Relaxed structures from a DFT study of the reaction MoOBr3* → MoBr3* + O* on Mo(110) precovered with 8.0 O per nm²

They can include metastable forms and reference structures, such as a clean host or a free molecule. Learned potentials proposed many of the starting structures, and made any amorphous part.

A slab (Mo64O9), relaxed in rev-vdW-DF2 with the first 32 atoms held:
73
Lattice="10.9074 0 0 -3.6358 10.2836 0 0 0 22.5" pbc="T T F"
Mo 0 0 6
Mo 2.727 0 6
Mo 5.454 0 6
Mo 8.181 0 6
Mo -0.909 2.571 6
Mo 1.818 2.571 6
Mo 4.545 2.571 6
Mo 7.272 2.571 6
Mo -1.818 5.142 6
Mo 0.909 5.142 6
Mo 3.636 5.142 6
Mo 6.363 5.142 6
Mo -2.727 7.713 6
Mo 0 7.713 6
Mo 2.727 7.713 6
Mo 5.454 7.713 6
Mo 0.909 1.285 8.226
Mo 3.636 1.285 8.226
Mo 6.363 1.285 8.226
Mo 9.089 1.285 8.226
Mo 0 3.856 8.226
Mo 2.727 3.856 8.226
Mo 5.454 3.856 8.226
Mo 8.181 3.856 8.226
Mo -0.909 6.427 8.226
Mo 1.818 6.427 8.226
Mo 4.545 6.427 8.226
Mo 7.272 6.427 8.226
Mo -1.818 8.998 8.226
Mo 0.909 8.998 8.226
Mo 3.636 8.998 8.226
Mo 6.363 8.998 8.226
Mo 2.715 0.02 10.41
Mo 4.531 2.575 10.434
Mo -0.006 0.019 10.468
Mo 5.425 0.012 10.454
Mo 8.143 0.02 10.485
Mo 1.793 2.582 10.465
Mo 7.255 2.573 10.491
Mo 9.975 2.587 10.471
Mo -1.819 5.145 10.495
Mo 6.354 5.14 10.476
Mo 0.883 5.158 10.456
Mo 3.594 5.153 10.464
Mo -2.727 7.726 10.47
Mo -0.017 7.732 10.47
Mo 2.698 7.73 10.469
Mo 5.439 7.724 10.502
Mo 0.931 1.223 12.602
Mo 3.592 1.34 12.587
Mo 2.771 3.857 12.601
Mo 0.781 9.1 12.568
Mo 6.274 1.407 12.679
Mo 0.026 3.827 12.742
Mo 8.146 3.897 12.743
Mo 5.391 4.029 12.652
Mo -0.98 6.406 12.68
Mo 1.728 6.477 12.737
Mo 4.463 6.525 12.666
Mo 7.198 6.455 12.739
Mo -1.909 8.953 12.676
Mo 6.252 9.012 12.662
Mo 3.428 9.151 12.728
Mo 9.09 1.295 12.758
O -0.305 2.113 13.88
O 7.649 2.22 13.877
O -1.298 4.8 13.895
O 1.514 4.79 13.851
O 6.747 4.816 13.912
O -2.277 7.402 13.897
O 5.845 7.404 13.87
O 3.11 7.465 13.855
O 4.942 9.943 13.87
